Relaxed structures from a DFT study of one Ga atom on free-standing graphene with a four-atom hole (one C and its three neighbours) whose 6 rim atoms each carry one H

They can include metastable forms and reference structures, such as a clean host or a free molecule. Learned potentials proposed many of the starting structures, and made any amorphous part.

A slab (C68GaH6, net moment 1 μB), relaxed in r2SCAN+rVV10:
75
Lattice="14.7285 0 0 -7.3642 12.7552 0 0 0 14" pbc="T T F"
H -6.357 11.299 5.682
H -5.596 12.602 5.658
C 2.546 0.147 6.324
H 0.42 1.727 6.284
H 6.076 11.529 6.326
C 8.505 10.479 6.352
C 1.306 2.238 6.632
C -4.948 9.891 6.577
C -3.709 10.643 6.624
C -3.676 12.092 6.565
C 2.507 1.531 6.652
C 7.289 9.82 6.688
C 6.077 10.506 6.674
C 4.901 0.025 6.912
C 9.792 8.497 6.923
C -2.482 9.935 6.875
C 3.695 2.179 7.033
C -3.71 7.804 7.044
C -2.48 8.52 7.009
C -1.255 10.641 7.011
C -1.251 12.064 7.044
C 4.903 1.441 7.064
C 1.218 3.563 7.071
C 8.567 7.788 7.082
C 7.324 8.466 7.063
C 4.886 9.917 7.109
C 7.335 0.015 7.204
C 6.116 2.141 7.242
C 3.67 3.574 7.234
C 2.439 4.275 7.247
C -1.256 6.39 7.249
C 11.017 6.392 7.198
C -1.255 7.809 7.152
C -0.028 8.518 7.189
C -0.028 9.934 7.16
C 7.336 1.431 7.272
C 6.113 3.559 7.338
C -0.026 4.252 7.289
C -2.484 5.681 7.267
C -0.028 5.669 7.285
C 7.338 5.68 7.346
C 9.792 5.684 7.271
C 1.201 6.391 7.295
C 8.567 6.386 7.252
C 1.202 7.808 7.273
C 6.103 7.789 7.261
C 2.428 8.517 7.31
C 4.88 8.504 7.277
C 2.438 9.942 7.31
C 1.199 10.646 7.267
C 3.666 10.649 7.324
C 1.199 12.063 7.283
C 9.782 0.018 7.413
C 9.777 1.437 7.44
C 8.555 2.143 7.366
C 8.561 3.559 7.373
C 11.007 3.567 7.431
C 4.892 4.272 7.354
C 7.336 4.267 7.369
C 9.785 4.272 7.363
C 12.239 4.271 7.394
C 2.429 5.686 7.352
C 4.885 5.682 7.407
C 3.655 6.391 7.404
C 6.109 6.381 7.367
C 3.652 7.806 7.369
C 10.985 2.16 7.524
C -1.262 3.547 7.494
C 3.658 12.073 7.522
C 12.195 1.462 7.77
C 13.397 2.187 7.829
C 12.165 0.06 7.85
H -0.433 1.655 8.104
H 5.711 12.306 8.133
Ga -5.471 11.673 8.342

A slab (C68GaH6, net moment 1 μB), relaxed in r2SCAN+rVV10:
75
Lattice="14.7285 0 0 -7.3642 12.7552 0 0 0 14" pbc="T T F"
H 5.625 12.382 4.987
C 12.132 0.088 5.449
H -0.401 1.642 5.505
C 12.203 1.467 5.72
C 13.42 2.175 5.759
C 3.66 12.067 5.818
C 3.688 10.633 5.995
C 9.799 0.002 6.077
C 9.797 1.417 6.144
C 11.007 2.141 6.069
C 2.466 9.922 6.13
C 4.925 9.912 6.145
C -1.237 3.507 6.17
C 11.035 3.538 6.249
C 3.685 7.781 6.225
C 2.459 8.497 6.221
C 4.912 8.481 6.204
C 1.227 10.622 6.215
H -6.19 11.597 6.167
C 1.224 12.041 6.231
C 8.582 2.119 6.314
C 12.268 4.236 6.286
C 3.684 6.366 6.331
C 1.231 7.788 6.307
C 6.133 7.764 6.309
C 0.004 8.494 6.346
C 0.004 9.913 6.347
C 7.371 9.85 6.331
C 6.157 10.541 6.311
C 7.368 1.407 6.405
C 8.589 3.532 6.369
C 0.005 4.213 6.412
C 7.366 4.238 6.423
C 9.813 4.242 6.362
C -2.452 5.649 6.397
C 0.006 5.637 6.379
C 9.822 5.65 6.43
C 2.455 5.665 6.402
C 4.909 5.654 6.393
C 7.366 5.651 6.409
C -1.223 6.36 6.377
C 1.229 6.366 6.367
C 6.134 6.353 6.37
C 8.596 6.35 6.424
C -1.224 7.781 6.402
C 8.599 7.763 6.427
C 7.368 8.442 6.353
C 8.584 10.539 6.352
C 0.003 12.745 6.381
C 6.15 2.118 6.517
C 6.143 3.531 6.484
C 4.917 4.242 6.502
C 11.052 6.358 6.454
C -3.677 7.777 6.507
C -2.453 8.493 6.484
C 9.822 8.48 6.512
C -4.917 9.908 6.544
C -1.22 10.62 6.488
H 6.208 11.599 6.497
C -1.217 12.034 6.509
C 3.701 3.54 6.636
C 2.456 4.256 6.587
C -2.459 9.92 6.564
C 4.938 1.409 6.667
C 1.227 3.529 6.688
C -3.679 10.63 6.703
C -2.43 12.746 6.693
C 3.727 2.128 6.774
C -3.651 12.052 6.921
C 2.532 1.434 7.112
C 2.594 0.062 7.313
C 1.324 2.21 7.253
H 0.413 1.667 7.466
H -5.64 12.332 7.724
Ga 2.186 3.358 9.013

A slab (C68GaH6, net moment 1 μB), relaxed in r2SCAN+rVV10:
75
Lattice="14.7285 0 0 -7.3642 12.7552 0 0 0 14" pbc="T T F"
H 5.872 10.248 5.184
Ga 6.152 12.587 5.826
H -6.088 11.48 6.002
C 6.095 10.515 6.236
C 8.621 10.495 6.448
C 7.402 9.862 6.575
C -4.877 9.92 6.871
C 7.398 8.506 6.995
C 4.921 9.935 6.987
C 6.166 7.817 7.145
C 8.625 7.819 7.14
C -4.871 8.523 7.107
C -3.662 10.66 7.085
C 4.928 8.538 7.192
C -2.435 9.96 7.23
C -3.653 12.095 7.236
C 4.955 0.043 7.27
C 7.41 0.039 7.32
H 0.445 1.628 7.295
C 7.401 5.71 7.337
C 6.171 6.421 7.309
C 8.624 6.413 7.305
C -3.646 7.829 7.302
C -2.424 8.537 7.318
C -1.194 10.669 7.302
C 3.755 10.661 7.306
C -1.185 12.086 7.273
C 2.55 0.086 7.426
C 4.965 1.461 7.364
C 7.409 1.459 7.352
C 3.762 2.188 7.449
C 6.188 2.171 7.369
C 8.625 2.17 7.427
C 6.179 3.586 7.399
C 8.624 3.588 7.44
C 4.954 4.304 7.449
C 7.401 4.296 7.392
C 4.946 5.715 7.43
C 9.849 5.711 7.419
C -3.65 6.417 7.441
C 3.717 7.835 7.421
C 2.491 8.542 7.445
C 0.037 9.96 7.391
C 2.507 9.958 7.408
C 1.271 10.667 7.402
C 1.273 12.087 7.363
C 9.862 0.044 7.456
C 2.541 1.483 7.464
C 9.848 1.462 7.523
C 1.338 2.192 7.503
C 3.732 3.598 7.508
C 9.843 4.303 7.505
C 3.72 6.419 7.5
C -1.197 7.83 7.467
C 1.257 7.829 7.512
C 0.034 8.54 7.462
C 3.739 12.099 7.539
C 2.5 4.298 7.622
C -2.43 5.713 7.593
C 2.494 5.71 7.607
C -1.199 6.419 7.608
C 1.258 6.412 7.608
H -5.753 12.344 7.607
C 11.041 2.189 7.726
C 1.267 3.572 7.68
C 11.059 3.601 7.673
C -2.444 4.305 7.749
C 0.028 5.695 7.698
C 0.023 4.28 7.834
C 12.236 0.074 7.943
C -1.235 3.589 8.01
C 12.223 1.492 8.068
H 5.752 12.282 8.279
C 13.373 2.238 8.37
H -0.523 1.718 8.816
